Relaxed structures: Fd-3m SrPd2(100) on I-42m Cu2ZnGeS4(001)

1 cell of SrPd2(100) on 1 of Cu2ZnGeS4(001), with [01-1] along [100]; the film is strained by −5.0% and −5.0% in the plane and +6.4% along its normal. The learned potential PET-MAD placed the film on the substrate, for up to three pairs of terminations. DFT then relaxed up to 6 Å on each side of the interface, with the rest of the substrate held and the rest of the film rigid, and the same atoms of each slab alone.

The interface (10 Cu, 5 Ge, 12 Pd, 20 S, 6 Sr and 5 Zn atoms), relaxed in r2SCAN+rVV10:
58
Lattice="5.2623 0 0 0 5.2623 0 0 0 51.2" pbc="T T F"
Cu 2.623 0.004 6.668
S 1.218 1.538 6.926
S 4.032 3.737 6.925
Zn 5.259 0.003 8.258
Ge 2.628 2.635 8.303
S 3.899 1.348 9.656
S 1.359 3.926 9.656
Cu 0.004 2.632 10.933
Cu 2.632 0.003 10.96
S 1.276 1.276 12.253
S 3.986 3.986 12.253
Ge 0 0 13.598
Zn 2.631 2.631 13.598
S 3.986 1.276 14.944
S 1.276 3.986 14.944
Cu 2.631 0 16.244
Cu 0 2.631 16.244
S 1.355 1.355 17.543
S 3.907 3.907 17.543
Zn 0 0 18.889
Ge 2.631 2.631 18.889
S 3.907 1.355 20.234
S 1.355 3.907 20.234
Cu 2.631 0 21.534
Cu 0 2.631 21.534
S 1.276 1.276 22.833
S 3.986 3.986 22.833
Ge 0 0 24.179
Zn 2.631 2.631 24.179
S 3.986 1.276 25.524
S 1.276 3.986 25.524
Cu 2.632 0 26.829
Cu 0.007 2.624 26.814
S 1.343 1.347 28.12
S 3.925 3.906 28.11
Ge 2.635 2.634 29.449
Zn 0.002 5.247 29.482
S 3.849 1.301 30.813
S 1.425 3.947 30.82
Cu 2.748 5.198 32.311
Sr 0.188 2.396 32.994
Pd 4.115 4.976 34.441
Pd 1.476 5.003 34.471
Sr 2.803 2.35 35.429
Pd 0.161 1.036 36.479
Pd 0.16 3.66 36.47
Sr 2.792 4.98 37.539
Pd 4.109 2.345 38.538
Pd 1.476 2.354 38.537
Sr 0.16 4.98 39.615
Pd 2.794 1.039 40.606
Pd 2.792 3.657 40.61
Sr 0.16 2.35 41.766
Pd 1.494 4.983 42.61
Pd 4.095 4.982 42.608
Sr 2.788 2.35 44.326
Pd 0.16 1.024 44.581
Pd 0.159 3.673 44.573

The strained slab of Fd-3m SrPd2(100) alone (12 Pd and 6 Sr atoms), relaxed in r2SCAN+rVV10:
18
Lattice="5.2623 0 0 0 5.2623 0 0 0 25.6" pbc="T T F"
Sr 0.163 2.349 7.102
Pd 1.489 4.977 8.341
Pd 4.097 4.977 8.343
Sr 2.795 2.346 9.44
Pd 0.164 1.031 10.367
Pd 0.163 3.661 10.367
Sr 2.792 4.977 11.469
Pd 4.112 2.346 12.45
Pd 1.476 2.346 12.451
Sr 0.162 4.977 13.526
Pd 2.796 1.036 14.517
Pd 2.794 3.654 14.521
Sr 0.162 2.346 15.677
Pd 1.496 4.979 16.521
Pd 4.097 4.978 16.519
Sr 2.79 2.346 18.237
Pd 0.162 1.021 18.492
Pd 0.161 3.669 18.484

The interface (10 Cu, 5 Ge, 12 Pd, 20 S, 6 Sr and 5 Zn atoms), relaxed in r2SCAN+rVV10:
58
Lattice="5.2623 0 0 0 5.2623 0 0 0 51.2" pbc="T T F"
Cu 2.623 0.004 6.659
S 1.218 1.538 6.917
S 4.032 3.737 6.917
Zn 5.259 0.003 8.25
Ge 2.628 2.635 8.294
S 3.899 1.348 9.648
S 1.359 3.926 9.647
Cu 0.004 2.632 10.924
Cu 2.632 0.003 10.951
S 1.276 1.276 12.244
S 3.986 3.986 12.244
Ge 0 0 13.59
Zn 2.631 2.631 13.59
S 3.986 1.276 14.935
S 1.276 3.986 14.935
Cu 2.631 0 16.235
Cu 0 2.631 16.235
S 1.355 1.355 17.534
S 3.907 3.907 17.534
Zn 0 0 18.88
Ge 2.631 2.631 18.88
S 3.907 1.355 20.225
S 1.355 3.907 20.225
Cu 2.631 0 21.525
Cu 0 2.631 21.525
S 1.276 1.276 22.825
S 3.986 3.986 22.825
Ge 0 0 24.17
Zn 2.631 2.631 24.17
S 3.986 1.276 25.516
S 1.276 3.986 25.516
Cu 5.236 2.651 26.81
Cu 2.643 5.255 26.816
S 1.332 1.351 28.073
S 3.908 3.913 28.132
Ge 2.567 2.644 29.453
Zn 0.095 5.218 29.466
S 3.915 1.327 30.775
S 1.434 3.944 30.886
Pd 0.186 1.03 32.615
Cu 2.679 0.991 32.604
Sr 4.152 3.658 32.8
Pd 1.639 2.336 34.529
Pd 1.614 4.934 34.493
Sr 4.24 1.021 35.435
Pd 0.299 3.653 36.542
Pd 2.946 3.662 36.538
Sr 1.62 1.023 37.542
Pd 4.249 2.342 38.605
Pd 4.249 4.973 38.605
Sr 1.624 3.656 39.657
Pd 0.316 1.028 40.631
Pd 2.96 1.027 40.683
Sr 4.254 3.657 41.8
Pd 1.632 2.334 42.67
Pd 1.627 4.979 42.665
Sr 4.123 1.026 44.251
Pd 0.434 3.658 44.603

The strained slab of Fd-3m SrPd2(100) alone (12 Pd and 6 Sr atoms), relaxed in r2SCAN+rVV10:
18
Lattice="5.2623 0 0 0 5.2623 0 0 0 25.6" pbc="T T F"
Pd 0.359 1.024 6.803
Sr 4.067 3.655 7.158
Pd 1.598 2.351 8.717
Pd 1.597 4.957 8.715
Sr 4.218 1.024 9.604
Pd 0.292 3.655 10.749
Pd 2.938 3.655 10.715
Sr 1.599 1.023 11.742
Pd 4.223 2.339 12.791
Pd 4.223 4.97 12.791
Sr 1.598 3.653 13.843
Pd 0.29 1.026 14.817
Pd 2.934 1.024 14.869
Sr 4.228 3.654 15.987
Pd 1.605 2.331 16.857
Pd 1.601 4.976 16.852
Sr 4.096 1.023 18.438
Pd 0.408 3.655 18.79

The interface (10 Cu, 5 Ge, 12 Pd, 20 S, 6 Sr and 5 Zn atoms), relaxed in r2SCAN+rVV10:
58
Lattice="5.2623 0 0 0 5.2623 0 0 0 51.2" pbc="T T F"
Cu 2.623 0.004 6.818
S 1.218 1.538 7.076
S 4.032 3.737 7.075
Zn 5.259 0.003 8.408
Ge 2.628 2.635 8.453
S 3.899 1.348 9.806
S 1.359 3.926 9.806
Cu 2.632 0.003 11.11
Cu 0.004 2.632 11.083
S 1.276 1.276 12.403
S 3.986 3.986 12.403
Ge 0 0 13.748
Zn 2.631 2.631 13.748
S 3.986 1.276 15.094
S 1.276 3.986 15.094
Cu 2.631 0 16.393
Cu 0 2.631 16.393
S 1.355 1.355 17.693
S 3.907 3.907 17.693
Zn 0 0 19.038
Ge 2.631 2.631 19.038
S 3.907 1.355 20.384
S 1.355 3.907 20.384
Cu 2.631 0 21.684
Cu 0 2.631 21.684
S 1.276 1.276 22.983
S 3.986 3.986 22.983
Ge 0 0 24.329
Zn 2.631 2.631 24.329
S 3.986 1.276 25.674
S 1.276 3.986 25.674
Cu 0.004 2.631 26.968
Cu 2.637 5.254 26.971
S 1.317 1.307 28.261
S 3.913 3.902 28.271
Ge 2.626 2.586 29.588
Zn 5.241 5.241 29.662
S 3.898 1.363 31.041
S 1.328 3.831 30.961
Cu 2.333 0.253 32.181
Pd 0.199 1.535 32.937
Pd 0.199 4.191 33.05
Sr 2.866 2.875 33.618
Pd 1.626 0.311 34.911
Pd 4.214 0.246 35.005
Sr 0.249 2.889 35.929
Pd 2.869 1.581 37.016
Pd 2.853 4.197 36.999
Sr 0.229 0.256 38.009
Pd 1.541 2.893 39.082
Pd 4.174 2.892 39.083
Sr 2.858 0.258 40.094
Pd 0.227 1.576 41.173
Pd 0.227 4.203 41.177
Sr 2.853 2.889 42.116
Pd 1.565 0.262 43.211
Pd 4.147 0.261 43.201
Sr 0.221 2.894 44.449

The strained slab of Fd-3m SrPd2(100) alone (12 Pd and 6 Sr atoms), relaxed in r2SCAN+rVV10:
18
Lattice="5.2623 0 0 0 5.2623 0 0 0 25.6" pbc="T T F"
Pd 0.181 1.511 7.096
Pd 0.18 4.171 7.096
Sr 2.811 2.84 7.334
Pd 1.519 0.209 9.054
Pd 4.102 0.21 9.052
Sr 0.179 2.84 9.902
Pd 2.811 1.535 11.074
Pd 2.812 4.144 11.073
Sr 0.18 0.209 12.034
Pd 1.495 2.84 13.127
Pd 4.128 2.839 13.127
Sr 2.812 0.205 14.139
Pd 0.181 1.523 15.218
Pd 0.18 4.15 15.222
Sr 2.807 2.836 16.16
Pd 4.101 0.208 17.245
Pd 1.519 0.209 17.255
Sr 0.175 2.841 18.494
